Relaxed structures: P-3m1 MgI2(0001) on C2/m Ga2O3(100)

6 cells of MgI2(0001) on 5 of Ga2O3(100), with [11-20] along [02-1]; the film is strained by +2.2% and −3.7% in the plane and +0.7% along its normal. The learned potential PET-MAD placed the film on the substrate, for up to three pairs of terminations. DFT then relaxed up to 6 Å on each side of the interface, with the rest of the substrate held and the rest of the film rigid, and the same atoms of each slab alone.

The interface (80 Ga, 36 I, 18 Mg and 120 O atoms), relaxed in r2SCAN+rVV10:
254
Lattice="-6.0793 5.807 0 -9.119 -5.807 0 0 0 56" pbc="T T F"
O -7.601 -4.588 6.878
O -13.679 -1.285 6.897
O -10.639 -1.285 6.897
O -7.599 -1.285 6.897
O -4.56 -1.285 6.897
O -10.641 1.219 6.878
O -7.601 1.219 6.878
O -4.562 1.219 6.878
O -1.522 1.219 6.878
O -7.599 4.522 6.897
Ga -12.161 -0.03 7.155
Ga -9.121 -0.03 7.155
Ga -6.081 -0.03 7.155
Ga -3.042 -0.03 7.155
Ga -6.081 5.777 7.155
Ga -10.639 -2.941 7.756
Ga -7.6 -2.941 7.756
Ga -10.639 2.866 7.756
Ga -7.6 2.866 7.756
Ga -4.56 2.866 7.756
O -9.12 -2.953 8.818
O -6.08 -2.952 8.818
O -9.12 2.854 8.818
O -6.08 2.854 8.818
O -3.04 2.854 8.818
O -12.159 -0.007 9.046
O -9.119 -0.007 9.046
O -6.079 -0.007 9.046
O -3.04 -0.007 9.046
O -6.079 5.8 9.046
Ga -13.679 -0.039 10.06
Ga -10.639 -0.039 10.06
Ga -7.599 -0.039 10.06
Ga -4.559 -0.039 10.06
Ga -1.52 -0.038 10.06
Ga -12.161 -2.849 10.767
Ga -9.121 -2.849 10.767
Ga -6.081 -2.849 10.767
Ga -9.121 2.958 10.767
Ga -6.081 2.958 10.767
O -10.641 -1.654 10.902
O -7.601 -1.654 10.902
O -4.561 -1.654 10.902
O -7.601 4.153 10.902
O -4.561 4.153 10.902
O -10.64 -4.234 10.971
O -7.6 -4.234 10.971
O -10.64 1.573 10.971
O -7.6 1.573 10.971
O -4.561 1.573 10.971
O -9.119 -3.058 12.79
O -6.079 -3.058 12.79
O -9.119 2.749 12.79
O -6.079 2.749 12.79
O -3.04 2.749 12.79
O -9.119 -5.666 12.878
O -12.159 0.141 12.878
O -9.119 0.141 12.878
O -6.079 0.141 12.878
O -3.04 0.141 12.878
Ga -7.599 -4.454 12.958
Ga -10.639 1.353 12.958
Ga -7.599 1.353 12.958
Ga -4.559 1.353 12.958
Ga -1.52 1.353 12.958
Ga -12.159 -1.466 13.766
Ga -9.119 -1.466 13.766
Ga -6.079 -1.466 13.766
Ga -3.04 -1.466 13.766
Ga -6.079 4.341 13.766
O -10.639 -1.508 14.805
O -7.599 -1.508 14.805
O -4.559 -1.508 14.805
O -7.599 4.299 14.805
O -4.559 4.299 14.805
O -10.639 -4.322 14.888
O -7.599 -4.322 14.888
O -10.639 1.485 14.888
O -7.599 1.485 14.888
O -4.559 1.485 14.888
Ga -9.119 -4.365 15.927
Ga -12.159 1.442 15.927
Ga -9.119 1.442 15.927
Ga -6.079 1.442 15.927
Ga -3.04 1.442 15.927
Ga -13.679 -1.376 16.735
Ga -10.639 -1.376 16.735
Ga -7.599 -1.377 16.735
Ga -4.559 -1.377 16.735
Ga -7.599 4.431 16.735
O -12.159 -0.164 16.815
O -9.119 -0.164 16.815
O -6.079 -0.164 16.815
O -3.04 -0.164 16.815
O -6.079 5.643 16.815
O -12.159 -2.772 16.903
O -9.119 -2.772 16.903
O -6.079 -2.772 16.903
O -9.119 3.035 16.903
O -6.079 3.035 16.903
O -10.639 -1.601 18.731
O -7.599 -1.601 18.731
O -4.559 -1.601 18.731
O -7.599 4.206 18.731
O -4.559 4.206 18.731
O -10.639 -4.208 18.819
O -7.599 -4.208 18.819
O -10.639 1.599 18.819
O -7.599 1.599 18.819
O -4.559 1.599 18.819
Ga -9.119 -2.996 18.899
Ga -6.079 -2.996 18.899
Ga -9.119 2.811 18.899
Ga -6.079 2.811 18.899
Ga -3.04 2.811 18.899
Ga -13.678 -0.008 19.707
Ga -10.639 -0.008 19.707
Ga -7.599 -0.008 19.707
Ga -4.559 -0.008 19.707
Ga -1.52 -0.008 19.707
O -12.159 -0.051 20.746
O -9.119 -0.051 20.746
O -6.079 -0.051 20.746
O -3.04 -0.051 20.746
O -6.079 5.756 20.746
O -12.159 -2.864 20.83
O -9.119 -2.864 20.83
O -6.079 -2.864 20.83
O -9.119 2.942 20.83
O -6.079 2.942 20.83
Ga -10.639 -2.907 21.868
Ga -7.599 -2.907 21.868
Ga -10.639 2.9 21.868
Ga -7.599 2.9 21.868
Ga -4.559 2.9 21.868
Ga -9.119 -5.726 22.676
Ga -12.159 0.081 22.676
Ga -9.119 0.081 22.676
Ga -6.079 0.081 22.676
Ga -3.04 0.081 22.676
O -7.599 -4.514 22.756
O -13.679 -1.315 22.844
O -10.639 -1.315 22.844
O -7.599 -1.315 22.844
O -4.559 -1.315 22.844
O -10.639 1.293 22.756
O -7.599 1.293 22.756
O -4.559 1.293 22.756
O -1.52 1.293 22.756
O -7.599 4.492 22.844
O -12.161 -2.72 24.735
O -9.119 -2.72 24.735
O -6.078 -2.722 24.737
O -12.159 -0.14 24.664
O -9.117 -0.138 24.666
O -6.08 -0.14 24.666
O -3.041 -0.142 24.664
O -9.117 3.084 24.738
O -6.082 3.083 24.736
O -6.08 5.666 24.663
Ga -10.639 -1.524 24.857
Ga -7.598 -1.524 24.86
Ga -4.558 -1.526 24.861
Ga -7.599 4.282 24.862
Ga -4.563 4.281 24.859
Ga -9.118 -4.335 25.577
Ga -12.156 1.471 25.58
Ga -9.116 1.471 25.587
Ga -6.083 1.47 25.585
Ga -3.043 1.471 25.576
O -7.599 -4.364 26.591
O -10.638 1.441 26.598
O -7.599 1.437 26.607
O -4.56 1.437 26.594
O -1.522 1.435 26.586
O -13.686 -1.421 26.803
O -10.64 -1.414 26.799
O -7.597 -1.422 26.807
O -4.556 -1.428 26.808
O -7.598 4.381 26.811
Ga -12.162 -1.429 27.854
Ga -9.122 -1.428 27.86
Ga -6.076 -1.437 27.867
Ga -3.038 -1.437 27.871
Ga -6.08 4.372 27.873
Ga -10.642 -4.342 28.477
Ga -7.603 -4.338 28.483
Ga -10.64 1.462 28.491
Ga -7.596 1.458 28.506
Ga -4.556 1.462 28.486
O -9.12 -5.59 28.739
O -9.13 -3.084 28.706
O -6.08 -3.086 28.734
O -12.168 0.215 28.729
O -6.069 0.207 28.739
O -3.035 0.209 28.745
O -9.115 2.715 28.73
O -6.074 2.718 28.736
O -3.039 2.724 28.705
O -9.122 0.207 28.752
I -8.108 -3.098 32.025
I -4.095 -2.094 32.007
I -11.151 -0.19 32.022
I -7.145 0.811 32.012
I -3.067 1.756 32.036
I -6.106 4.657 32.02
Mg -9.808 -4.711 33.717
Mg -12.877 -1.786 33.706
Mg -8.827 -0.819 33.703
Mg -4.76 0.138 33.71
Mg -11.844 2.081 33.7
Mg -7.813 3.062 33.696
I -10.511 -2.444 35.376
I -6.472 -1.461 35.373
I -2.408 -0.503 35.389
I -13.541 0.463 35.391
I -9.504 1.444 35.382
I -5.452 2.398 35.377
I -8.209 -3.072 38.93
I -4.156 -2.104 38.93
I -11.249 -0.169 38.93
I -7.196 0.799 38.93
I -3.143 1.767 38.93
I -6.183 4.67 38.93
Mg -9.898 -4.685 40.607
Mg -5.845 -3.718 40.607
Mg -12.938 -1.782 40.607
Mg -8.885 -0.814 40.607
Mg -4.832 0.154 40.607
Mg -7.871 3.057 40.607
I -10.573 -2.427 42.284
I -6.52 -1.459 42.284
I -2.467 -0.491 42.284
I -13.613 0.476 42.284
I -9.56 1.444 42.284
I -5.507 2.412 42.284
I -8.248 -3.064 45.805
I -4.195 -2.097 45.805
I -11.287 -0.161 45.805
I -7.234 0.807 45.805
I -3.181 1.775 45.805
I -6.221 4.678 45.805
Mg -9.939 -4.68 47.476
Mg -5.886 -3.712 47.476
Mg -12.978 -1.776 47.476
Mg -8.925 -0.809 47.476
Mg -4.873 0.159 47.476
Mg -7.912 3.063 47.476
I -10.617 -2.425 49.142
I -6.564 -1.457 49.142
I -2.511 -0.49 49.142
I -13.657 0.478 49.142
I -9.604 1.446 49.142
I -5.551 2.414 49.142

The strained slab of P-3m1 MgI2(0001) alone (36 I and 18 Mg atoms), relaxed in r2SCAN+rVV10:
54
Lattice="-6.0793 5.807 0 -9.119 -5.807 0 0 0 30.24" pbc="T T F"
I -8.142 -3.058 6.586
I -4.089 -2.089 6.584
I -11.181 -0.154 6.585
I -7.128 0.814 6.587
I -3.076 1.781 6.586
I -6.116 4.684 6.585
Mg -9.832 -4.673 8.256
Mg -12.871 -1.768 8.256
Mg -8.817 -0.801 8.256
Mg -4.765 0.166 8.256
Mg -11.856 2.102 8.256
Mg -7.806 3.07 8.255
I -10.512 -2.417 9.928
I -6.458 -1.45 9.926
I -2.407 -0.482 9.928
I -13.551 0.488 9.928
I -9.498 1.454 9.927
I -5.446 2.424 9.926
I -8.203 -3.061 13.444
I -4.15 -2.093 13.444
I -11.243 -0.158 13.444
I -7.19 0.81 13.444
I -3.137 1.778 13.444
I -6.177 4.681 13.444
Mg -9.892 -4.674 15.121
Mg -5.839 -3.707 15.121
Mg -12.932 -1.771 15.121
Mg -8.879 -0.803 15.121
Mg -4.826 0.165 15.121
Mg -7.866 3.068 15.121
I -10.568 -2.416 16.798
I -6.515 -1.448 16.798
I -2.462 -0.48 16.798
I -13.607 0.487 16.798
I -9.554 1.455 16.798
I -5.501 2.423 16.798
I -8.242 -3.053 20.319
I -4.189 -2.086 20.319
I -11.281 -0.15 20.319
I -7.228 0.818 20.319
I -3.176 1.786 20.319
I -6.215 4.689 20.319
Mg -9.933 -4.669 21.99
Mg -5.88 -3.701 21.99
Mg -12.973 -1.765 21.99
Mg -8.92 -0.798 21.99
Mg -4.867 0.17 21.99
Mg -7.906 3.074 21.99
I -10.611 -2.414 23.656
I -6.558 -1.446 23.656
I -2.505 -0.479 23.656
I -13.651 0.489 23.656
I -9.598 1.457 23.656
I -5.545 2.425 23.656
